Relaxed structures from a DFT study of a regular Si-N bond near the interface of nitrided SiO2 on 4H-SiC(11-20)

They can include metastable forms and reference structures, such as a clean host or a free molecule. Learned potentials proposed many of the starting structures, and made any amorphous part.

A reaction's end (C68FH5N12O60Si107), relaxed in r2SCAN:
253
Lattice="10.6618 0 0 0 10.0772 0 0.2082 1.0451 27.3764" pbc="T T T"
Si 2.629 0.169 0.596
C 2.718 2.129 0.556
Si 0.942 2.879 0.631
Si 8.011 0.401 0.723
Si 9.944 5.385 0.686
Si 6.191 7.816 0.711
C 6.297 9.69 0.699
Si 6.262 2.852 0.779
N 0.869 4.642 0.849
Si 4.581 5.284 0.772
Si 0.929 7.84 0.77
N 0.999 9.603 0.847
N 7.848 2.151 0.906
N 6.206 4.605 0.893
N 4.617 7.036 0.903
N 10.003 7.135 0.898
C 0.035 2.126 2.128
C 8.927 4.666 2.124
C 3.612 9.657 2.125
Si 0.068 0.237 2.167
Si 5.369 0.263 2.197
C 5.341 2.146 2.241
Si 3.576 2.743 2.197
Si 8.905 2.776 2.173
C 3.576 4.64 2.214
Si 1.813 5.271 2.2
Si 7.157 5.283 2.195
C 1.867 7.152 2.217
C 7.198 7.17 2.15
Si 3.639 7.751 2.205
Si 8.972 7.798 2.178
C 8.955 9.699 2.153
Si 2.712 0.216 3.707
Si 8.062 0.246 3.731
C 2.687 2.116 3.722
C 8.056 2.149 3.746
Si 0.911 2.75 3.718
C 0.927 4.643 3.744
Si 9.814 5.281 3.725
C 9.823 7.182 3.746
Si 6.291 7.797 3.73
C 0.931 9.685 3.736
C 6.279 9.689 3.725
Si 6.264 2.765 3.759
C 6.277 4.659 3.755
Si 4.487 5.272 3.757
C 4.51 7.173 3.762
Si 0.95 7.792 3.751
Si 0.053 0.237 5.279
Si 5.386 0.237 5.269
C 0.042 2.131 5.271
C 5.374 2.132 5.284
Si 3.592 2.748 5.271
Si 8.931 2.759 5.285
C 3.596 4.638 5.285
C 8.931 4.648 5.27
Si 1.819 5.27 5.28
Si 7.156 5.281 5.287
C 1.834 7.168 5.284
C 7.167 7.175 5.272
Si 3.612 7.794 5.286
Si 8.942 7.798 5.282
C 3.606 9.683 5.26
C 8.937 9.686 5.274
C 2.708 2.13 6.816
C 8.04 2.134 6.824
Si 0.932 2.753 6.812
Si 6.262 2.758 6.82
C 0.933 4.642 6.818
C 6.266 4.647 6.822
Si 4.488 5.273 6.821
Si 9.822 5.277 6.813
C 4.496 7.17 6.824
C 9.828 7.171 6.817
Si 0.943 7.794 6.817
Si 6.272 7.796 6.809
C 0.939 9.682 6.822
C 6.269 9.684 6.808
Si 2.715 10.313 6.81
Si 8.047 10.317 6.814
C 1.832 7.168 8.347
C 7.163 7.171 8.341
Si 5.38 10.316 8.345
C 5.373 2.133 8.351
C 10.706 2.129 8.353
Si 3.596 2.755 8.36
Si 8.929 2.754 8.363
C 3.598 4.644 8.356
C 8.931 4.643 8.353
Si 1.822 5.273 8.352
Si 7.156 5.278 8.356
Si 3.607 7.795 8.359
Si 8.939 7.793 8.35
C 3.602 9.684 8.354
C 8.937 9.683 8.354
Si 10.713 10.313 8.366
C 2.704 2.13 9.907
C 8.036 2.131 9.905
Si 0.924 2.748 9.897
Si 6.259 2.758 9.886
C 0.93 4.637 9.886
C 6.265 4.647 9.893
Si 4.491 5.276 9.891
Si 9.816 5.27 9.894
C 4.503 7.173 9.897
C 9.832 7.165 9.882
Si 0.948 7.79 9.883
Si 6.279 7.796 9.878
C 0.94 9.679 9.916
C 6.272 9.684 9.875
Si 2.716 10.311 9.903
Si 8.05 10.314 9.895
C 5.375 2.143 11.418
C 10.697 2.121 11.434
C 8.915 4.635 11.441
C 3.611 4.652 11.428
Si 1.824 5.262 11.416
Si 7.143 5.28 11.433
C 1.841 7.169 11.404
C 7.17 7.177 11.407
Si 3.622 7.793 11.441
Si 8.958 7.793 11.417
C 3.605 9.69 11.45
C 8.934 9.685 11.437
Si 5.393 10.319 11.408
Si 8.913 2.74 11.457
Si 3.585 2.76 11.451
Si 10.712 10.301 11.471
C 9.879 7.164 12.947
C 6.288 9.688 12.946
C 2.659 2.137 13.034
C 8.013 2.121 13.036
Si 0.882 2.714 13.002
Si 6.245 2.765 12.976
C 0.921 4.616 12.956
C 6.259 4.655 13.014
Si 4.474 5.283 12.989
Si 9.833 5.276 12.955
C 4.546 7.166 13.007
Si 0.987 7.779 12.964
Si 6.31 7.793 12.964
Si 2.7 10.33 12.999
Si 8.067 10.294 13.007
C 0.946 9.669 13.075
N 2.01 7.084 14.218
N 10.568 2 14.317
N 5.218 2.135 14.254
N 3.487 4.616 14.304
N 7.31 7.137 14.263
N 9.008 9.575 14.346
Si 1.872 5.351 14.388
Si 8.924 7.812 14.423
Si 5.344 10.448 14.367
Si 8.986 2.761 14.534
Si 3.637 2.865 14.464
C 8.986 4.663 14.549
Si 7.231 5.379 14.464
Si 3.576 7.812 14.466
C 3.645 9.678 14.477
Si 10.599 10.325 14.567
H 3.131 10.034 15.381
O 6.351 10.112 15.577
O 0.906 5.089 15.689
O 9.606 7.095 15.728
H 8.406 2.26 15.8
O 6.434 4.958 15.811
Si 9.984 5.5 15.917
O 4.167 7.321 15.906
O 3.143 2.515 15.997
O 0.458 9.914 16.085
O 4.124 4.688 17.139
F 1.147 7.346 17.09
Si 5.709 5.06 17.232
Si 6.409 10.03 17.159
Si 3.32 3.311 17.415
O 9.571 5.073 17.424
Si 4.633 7.624 17.418
H 1.92 7.025 17.52
O 5.142 9.137 17.622
O 7.784 9.347 17.593
Si 0.544 9.984 17.721
O 6.418 1.428 17.765
O 5.798 6.571 17.795
O 0.335 1.462 18.103
O 1.886 3.568 18.085
O 6.388 4.012 18.25
O 3.364 7.4 18.422
O 1.99 9.594 18.363
O 4.216 2.499 18.507
O 10.098 9.153 18.585
Si 5.825 2.571 18.712
Si 0.915 2.653 19.008
Si 9.888 5.03 19.006
Si 8.544 9.296 19.013
O 0.471 6.009 19.38
Si 2.755 8.586 19.373
O 10.303 3.535 19.459
O 7.901 8.042 19.805
O 8.627 5.513 19.911
O 8.272 10.605 19.941
O 4.021 9.282 20.078
O 6.305 2.333 20.22
O 1.787 2.14 20.267
O 1.795 7.941 20.506
Si 0.682 6.806 20.774
Si 8.445 6.883 20.777
Si 7.224 1.226 20.966
O 9.914 7.415 21.245
Si 4.591 9.795 21.498
O 6.17 10.176 21.496
Si 2.337 1.828 21.738
O 3.741 1.046 21.812
O 1.08 5.761 21.951
O 7.473 6.646 22.037
O 8.086 1.992 22.106
O 1.179 0.951 22.469
O 2.627 3.162 22.617
O 9.709 4.144 22.648
O 4.31 8.61 22.56
O 7.024 4.234 22.935
Si 8.353 3.299 23.034
Si 0.205 5.177 23.189
Si 6.85 5.809 23.291
O 5.31 6.313 23.551
Si 4.947 7.887 23.853
O 10.195 6.381 23.999
O 6.402 8.535 24.061
Si 1.026 10.831 24.067
Si 2.319 3.383 24.192
O 1.218 4.545 24.268
O 10.138 10.714 24.436
O 1.915 9.576 24.521
O 8.607 2.797 24.561
O 7.695 5.996 24.669
O 1.651 2.049 24.814
O 7.562 10.535 25.009
O 3.614 3.728 25.078
Si 9.099 6.671 25.127
O 4.014 8.215 25.147
O 8.893 8.271 25.061
Si 8.902 1.34 25.189
Si 7.436 8.946 25.202
Si 2.851 9.165 25.773
Si 4.043 3.987 26.613
O 9.524 6.121 26.588
O 6.904 8.404 26.622
O 3.391 10.487 26.613
O 9.17 1.321 26.777
O 5.595 3.47 26.826
H 0.405 3.614 26.774
O 4.109 5.616 26.837
O 1.884 8.363 26.794
H 5.965 11.08 27.185

A reaction's end (C68FH5N12O60Si107), relaxed in r2SCAN:
253
Lattice="10.6618 0 0 0 10.0772 0 0.2082 1.0451 27.3764" pbc="T T T"
Si 2.627 0.169 0.597
C 2.716 2.128 0.557
Si 0.941 2.878 0.632
Si 8.009 0.399 0.723
Si 9.944 5.384 0.68
Si 6.189 7.815 0.711
C 6.295 9.688 0.699
Si 6.26 2.851 0.779
N 0.869 4.641 0.849
Si 4.58 5.283 0.773
Si 0.927 7.84 0.769
N 0.997 9.603 0.847
N 7.846 2.149 0.905
N 6.204 4.603 0.892
N 4.615 7.035 0.903
N 10.002 7.135 0.896
C 0.033 2.125 2.128
C 8.926 4.665 2.12
C 7.196 7.168 2.15
C 3.61 9.656 2.125
Si 0.067 0.236 2.168
Si 5.367 0.261 2.197
C 5.339 2.144 2.241
Si 3.574 2.742 2.198
Si 8.904 2.775 2.172
C 3.575 4.639 2.215
Si 1.811 5.27 2.2
Si 7.156 5.281 2.194
C 1.866 7.151 2.217
Si 3.637 7.75 2.205
Si 8.971 7.796 2.178
C 8.954 9.698 2.153
Si 2.711 0.215 3.708
Si 8.061 0.245 3.731
C 2.685 2.114 3.722
C 8.055 2.147 3.746
Si 0.91 2.748 3.719
C 0.926 4.641 3.744
Si 9.813 5.279 3.723
C 9.821 7.18 3.746
Si 6.289 7.795 3.73
C 0.93 9.683 3.737
C 6.277 9.687 3.725
Si 6.262 2.763 3.76
C 6.276 4.657 3.755
Si 4.486 5.271 3.758
C 4.508 7.171 3.763
Si 0.948 7.79 3.752
Si 0.051 0.235 5.28
Si 5.385 0.235 5.269
C 0.041 2.129 5.271
C 5.372 2.13 5.285
Si 3.591 2.746 5.272
Si 8.929 2.757 5.286
C 3.595 4.636 5.286
C 8.93 4.646 5.269
Si 1.817 5.268 5.281
Si 7.155 5.279 5.287
C 1.832 7.166 5.284
C 7.166 7.173 5.272
Si 3.611 7.792 5.288
Si 8.94 7.796 5.283
C 3.605 9.681 5.261
C 8.936 9.684 5.274
C 2.707 2.127 6.816
C 8.039 2.132 6.824
Si 0.931 2.751 6.814
Si 6.261 2.756 6.821
C 0.932 4.64 6.819
C 6.264 4.644 6.822
Si 4.487 5.271 6.823
Si 9.82 5.275 6.813
C 4.494 7.168 6.826
C 9.826 7.169 6.817
Si 0.941 7.791 6.819
Si 6.271 7.794 6.81
C 0.938 9.68 6.823
C 6.268 9.682 6.809
Si 2.713 10.311 6.812
Si 8.046 10.314 6.815
C 7.161 7.168 8.343
Si 5.379 10.314 8.347
C 5.371 2.131 8.351
C 10.704 2.126 8.354
Si 3.595 2.752 8.362
Si 8.927 2.751 8.364
C 3.597 4.641 8.358
C 8.929 4.64 8.353
Si 1.82 5.271 8.355
Si 7.154 5.275 8.356
C 1.83 7.166 8.35
Si 3.605 7.792 8.363
Si 8.937 7.791 8.352
C 3.601 9.682 8.356
C 8.935 9.68 8.355
Si 10.711 10.31 8.368
C 2.703 2.127 9.909
C 8.034 2.127 9.905
Si 0.923 2.745 9.899
Si 6.257 2.755 9.887
C 0.929 4.634 9.889
C 6.263 4.644 9.892
Si 4.489 5.274 9.893
Si 9.814 5.266 9.895
C 4.5 7.171 9.902
C 9.83 7.162 9.883
Si 0.946 7.787 9.888
Si 6.277 7.793 9.881
C 0.938 9.676 9.919
C 6.27 9.681 9.876
Si 2.714 10.308 9.906
Si 8.048 10.31 9.896
C 5.373 2.139 11.418
C 10.695 2.118 11.436
C 3.609 4.649 11.43
C 8.914 4.631 11.441
Si 1.823 5.259 11.42
Si 7.141 5.277 11.432
C 1.839 7.166 11.41
C 7.167 7.173 11.409
Si 3.619 7.79 11.448
Si 8.956 7.79 11.42
C 8.932 9.681 11.438
Si 5.39 10.315 11.409
Si 8.911 2.736 11.458
Si 3.583 2.756 11.453
C 3.603 9.687 11.453
Si 10.71 10.298 11.474
C 6.285 9.683 12.947
C 2.658 2.135 13.037
C 8.01 2.115 13.035
Si 0.881 2.711 13.005
Si 6.242 2.761 12.976
C 0.921 4.614 12.961
C 6.255 4.651 13.009
Si 4.471 5.281 12.992
Si 9.834 5.271 12.953
C 4.54 7.164 13.017
C 9.878 7.159 12.95
Si 0.987 7.776 12.971
Si 6.304 7.788 12.967
Si 2.699 10.327 13.004
Si 8.064 10.288 13.008
C 0.945 9.665 13.077
N 2.004 7.086 14.233
N 10.566 1.993 14.319
N 5.216 2.132 14.254
N 3.484 4.615 14.307
N 7.305 7.129 14.263
N 9.005 9.568 14.347
Si 1.871 5.351 14.398
Si 8.918 7.806 14.424
Si 5.342 10.445 14.369
Si 8.982 2.752 14.532
Si 3.636 2.864 14.466
C 8.983 4.654 14.542
Si 7.229 5.37 14.457
Si 3.575 7.811 14.489
C 3.643 9.678 14.483
Si 10.597 10.318 14.568
H 3.131 10.036 15.386
O 6.357 10.112 15.573
O 0.895 5.082 15.692
O 9.594 7.082 15.731
H 8.404 2.256 15.8
O 6.445 4.922 15.801
Si 9.973 5.487 15.905
O 4.169 7.336 15.928
O 3.143 2.519 16
O 0.457 9.901 16.084
O 4.147 4.688 17.138
Si 5.731 5.055 17.225
F 1.122 7.293 17.224
Si 6.431 10.032 17.155
Si 3.338 3.317 17.414
O 9.571 5.061 17.424
Si 4.658 7.618 17.44
O 5.183 9.133 17.637
O 7.823 9.37 17.578
Si 0.565 9.973 17.718
O 6.441 1.434 17.755
O 5.851 6.57 17.758
H 0.987 6.772 18.007
O 0.363 1.455 18.108
O 1.906 3.575 18.094
O 6.407 4.013 18.255
O 2.017 9.572 18.326
O 4.232 2.498 18.502
O 3.481 7.393 18.521
O 10.12 9.153 18.6
Si 5.841 2.569 18.706
Si 0.949 2.642 19.012
Si 9.875 5.003 19.004
Si 8.559 9.294 19.007
O 0.455 6.041 19.333
Si 2.787 8.586 19.357
O 10.342 3.536 19.475
O 7.908 8.025 19.772
O 8.64 5.495 19.929
O 8.277 10.588 19.954
O 3.98 9.376 20.096
O 6.315 2.325 20.216
O 1.825 2.125 20.267
O 1.794 7.946 20.479
Si 0.682 6.826 20.763
Si 8.441 6.882 20.768
Si 7.227 1.219 20.97
O 9.911 7.424 21.226
Si 4.585 9.819 21.518
O 6.171 10.179 21.51
Si 2.349 1.835 21.753
O 3.761 1.074 21.895
O 1.058 5.747 21.912
O 7.472 6.653 22.029
O 8.091 1.992 22.105
O 1.179 0.961 22.468
O 2.605 3.188 22.613
O 4.308 8.606 22.551
O 9.71 4.139 22.653
O 7.025 4.239 22.926
Si 8.35 3.299 23.035
Si 0.201 5.182 23.176
Si 6.849 5.813 23.286
O 5.309 6.314 23.547
Si 4.943 7.888 23.847
O 10.189 6.396 23.973
O 6.397 8.534 24.061
Si 1.019 10.844 24.065
Si 2.31 3.401 24.191
O 1.222 4.578 24.263
O 10.129 10.721 24.428
O 1.909 9.592 24.524
O 8.595 2.8 24.564
O 7.699 5.999 24.661
O 1.631 2.071 24.809
O 7.555 10.537 25.008
O 3.608 3.732 25.079
Si 9.102 6.677 25.116
O 4.006 8.219 25.139
O 8.89 8.277 25.057
Si 8.894 1.342 25.189
Si 7.432 8.947 25.201
Si 2.848 9.171 25.771
Si 4.04 3.987 26.613
O 9.536 6.125 26.575
O 6.903 8.403 26.621
O 3.39 10.491 26.612
O 9.167 1.318 26.776
O 5.593 3.47 26.825
H 0.404 3.614 26.775
O 4.107 5.616 26.838
O 1.881 8.366 26.791
H 5.963 11.079 27.185

A reaction's end (C68FH5N12O60Si107), relaxed in r2SCAN:
253
Lattice="10.6618 0 0 0 10.0772 0 0.2082 1.0451 27.3764" pbc="T T T"
Si 2.631 0.179 0.597
C 2.72 2.14 0.56
Si 0.946 2.892 0.635
Si 8.012 0.41 0.725
Si 9.95 5.396 0.675
Si 6.197 7.824 0.709
C 6.299 9.698 0.698
Si 6.264 2.863 0.78
Si 4.584 5.296 0.776
Si 0.93 7.852 0.772
N 7.85 2.16 0.907
N 6.208 4.616 0.895
N 0.874 4.654 0.854
N 4.621 7.049 0.904
N 10.004 7.146 0.897
N 1 9.615 0.85
C 0.037 2.139 2.132
C 8.931 4.679 2.119
C 3.614 9.67 2.127
Si 0.07 0.25 2.17
Si 5.371 0.274 2.196
C 5.343 2.157 2.242
Si 3.579 2.755 2.2
Si 8.908 2.788 2.173
C 3.579 4.653 2.219
Si 1.815 5.284 2.205
Si 7.16 5.295 2.195
C 1.869 7.165 2.221
C 7.2 7.182 2.153
Si 3.641 7.764 2.206
Si 8.975 7.809 2.18
C 8.958 9.711 2.157
Si 2.714 0.23 3.709
Si 8.064 0.26 3.732
C 2.689 2.13 3.725
C 8.059 2.163 3.748
Si 0.914 2.764 3.723
Si 9.817 5.295 3.725
C 9.825 7.196 3.749
Si 6.293 7.81 3.731
C 0.933 9.699 3.74
C 6.281 9.703 3.726
Si 6.266 2.779 3.76
C 0.93 4.657 3.751
C 6.28 4.672 3.757
Si 4.489 5.286 3.761
C 4.511 7.187 3.765
Si 0.952 7.806 3.756
Si 0.055 0.252 5.283
Si 5.388 0.252 5.268
C 0.045 2.147 5.277
C 5.376 2.147 5.285
Si 3.594 2.763 5.274
Si 8.934 2.775 5.288
C 3.598 4.653 5.29
C 8.934 4.664 5.274
Si 1.82 5.286 5.291
Si 7.159 5.296 5.287
C 1.835 7.183 5.291
C 7.169 7.19 5.274
Si 3.613 7.809 5.289
Si 8.944 7.813 5.285
C 3.608 9.698 5.263
C 8.939 9.701 5.276
C 2.71 2.146 6.819
C 8.043 2.151 6.827
Si 0.934 2.771 6.822
Si 6.265 2.774 6.819
C 0.936 4.66 6.834
C 6.268 4.663 6.823
Si 4.49 5.29 6.825
Si 9.825 5.294 6.819
C 4.496 7.186 6.827
C 9.829 7.188 6.823
Si 0.943 7.81 6.825
Si 6.273 7.812 6.809
C 0.94 9.7 6.828
C 6.271 9.7 6.808
Si 2.715 10.33 6.812
Si 8.049 10.333 6.816
C 7.163 7.188 8.341
Si 5.381 10.333 8.343
C 5.374 2.15 8.35
C 10.709 2.15 8.366
Si 3.598 2.771 8.362
Si 8.932 2.773 8.367
C 3.599 4.66 8.363
C 8.935 4.662 8.361
Si 1.822 5.293 8.377
Si 7.159 5.295 8.354
C 1.83 7.188 8.361
Si 3.605 7.812 8.362
Si 8.94 7.811 8.357
C 3.603 9.702 8.356
C 8.938 9.701 8.356
Si 10.714 10.332 8.372
C 2.703 2.147 9.909
C 8.04 2.151 9.909
Si 0.926 2.775 9.914
Si 6.261 2.775 9.883
C 0.937 4.662 9.925
C 6.268 4.664 9.89
Si 4.488 5.295 9.891
Si 9.824 5.289 9.906
C 4.498 7.191 9.901
C 9.831 7.184 9.892
Si 0.945 7.809 9.9
Si 6.278 7.813 9.874
C 0.938 9.701 9.924
C 6.271 9.701 9.873
Si 2.712 10.33 9.902
Si 8.051 10.332 9.895
C 5.368 2.156 11.409
Si 3.581 2.772 11.447
C 3.592 4.662 11.429
Si 7.166 5.298 11.416
C 1.831 7.193 11.431
C 7.171 7.193 11.398
Si 3.607 7.815 11.44
Si 8.96 7.811 11.43
C 3.598 9.711 11.45
C 8.938 9.705 11.434
Si 5.386 10.333 11.401
C 10.709 2.158 11.46
Si 8.924 2.765 11.46
C 8.94 4.658 11.454
Si 1.81 5.287 11.491
Si 10.714 10.335 11.479
Si 4.505 5.308 12.907
Si 6.294 7.808 12.942
C 6.286 9.694 12.93
C 8.009 2.13 13.018
C 2.661 2.161 13.039
Si 6.25 2.769 12.953
C 6.249 4.665 12.961
Si 9.849 5.296 12.999
C 4.525 7.181 12.993
C 9.871 7.188 12.981
Si 0.98 7.814 12.991
Si 2.692 10.349 13
Si 8.061 10.308 12.992
Si 0.882 2.768 13.053
C 0.967 4.668 13.09
C 0.935 9.704 13.076
N 5.259 2.111 14.246
N 7.272 7.148 14.239
N 10.545 2.023 14.338
N 3.638 4.581 14.31
N 1.977 7.184 14.285
N 8.983 9.598 14.341
Si 7.179 5.39 14.407
Si 8.877 7.839 14.435
Si 5.367 10.43 14.365
Si 3.678 2.787 14.453
Si 8.947 2.774 14.529
C 8.87 4.669 14.506
Si 3.589 7.849 14.482
C 3.65 9.711 14.468
Si 10.576 10.344 14.563
Si 1.793 5.493 14.743
H 4.113 4.908 15.159
H 3.148 10.051 15.384
O 6.356 10.072 15.579
O 0.528 5.045 15.704
H 8.362 2.271 15.791
O 6.443 4.929 15.778
O 9.467 7.128 15.792
O 4.392 7.411 15.836
Si 9.69 5.5 15.948
O 3.186 2.523 15.995
O 0.427 9.88 16.068
F 2.591 5.717 16.155
O 4.335 4.561 17.175
Si 6.468 9.998 17.16
Si 5.879 5.011 17.276
Si 3.411 3.273 17.442
Si 4.741 7.584 17.406
O 9.237 5.082 17.451
O 7.862 9.336 17.568
O 6.502 1.404 17.748
O 5.24 9.098 17.686
Si 0.568 9.95 17.7
O 5.928 6.538 17.779
O 0.46 1.429 18.091
O 1.979 3.565 18.096
O 1.999 9.394 18.214
O 6.549 3.954 18.285
O 3.493 7.305 18.391
O 4.295 2.431 18.52
O 10.136 9.137 18.596
Si 5.908 2.526 18.717
Si 0.965 2.664 18.983
Si 9.765 4.994 18.978
Si 8.574 9.246 19.011
O 0.334 6.027 19.245
O 10.303 3.515 19.344
Si 2.778 8.447 19.282
O 7.914 7.968 19.753
O 8.587 5.424 20.014
O 8.293 10.528 19.975
O 3.95 9.243 20.054
O 6.346 2.276 20.231
O 1.786 2.173 20.282
O 1.799 7.82 20.411
Si 0.634 6.746 20.673
Si 8.43 6.849 20.792
Si 7.224 1.147 20.984
O 9.907 7.398 21.216
Si 4.556 9.739 21.46
O 6.146 10.097 21.456
Si 2.355 1.82 21.736
O 3.742 1.011 21.788
O 1.005 5.658 21.826
O 8.05 1.918 22.149
O 7.462 6.661 22.064
O 1.184 0.964 22.471
O 4.289 8.569 22.545
O 2.684 3.142 22.62
O 9.696 4.06 22.634
O 7.018 4.22 22.919
Si 8.324 3.255 23.036
Si 0.18 5.128 23.122
Si 6.84 5.791 23.3
O 5.301 6.295 23.566
Si 4.934 7.873 23.849
O 10.163 6.332 23.935
O 6.385 8.527 24.067
Si 1.027 10.848 24.068
Si 2.332 3.391 24.178
O 1.229 4.554 24.201
O 10.138 10.727 24.437
O 1.913 9.593 24.527
O 8.57 2.788 24.576
O 7.687 5.966 24.68
O 1.649 2.07 24.814
O 8.89 8.244 25.024
O 7.568 10.513 25.015
O 3.608 3.75 25.084
Si 9.104 6.644 25.097
O 4.004 8.216 25.143
Si 8.895 1.334 25.195
Si 7.439 8.924 25.195
Si 2.851 9.175 25.773
Si 4.043 4.001 26.616
O 9.557 6.127 26.565
O 6.926 8.397 26.629
O 3.393 10.496 26.615
O 9.171 1.321 26.781
O 5.595 3.483 26.828
H 0.41 3.628 26.776
O 4.11 5.629 26.843
O 1.884 8.374 26.797
H 5.969 11.089 27.183
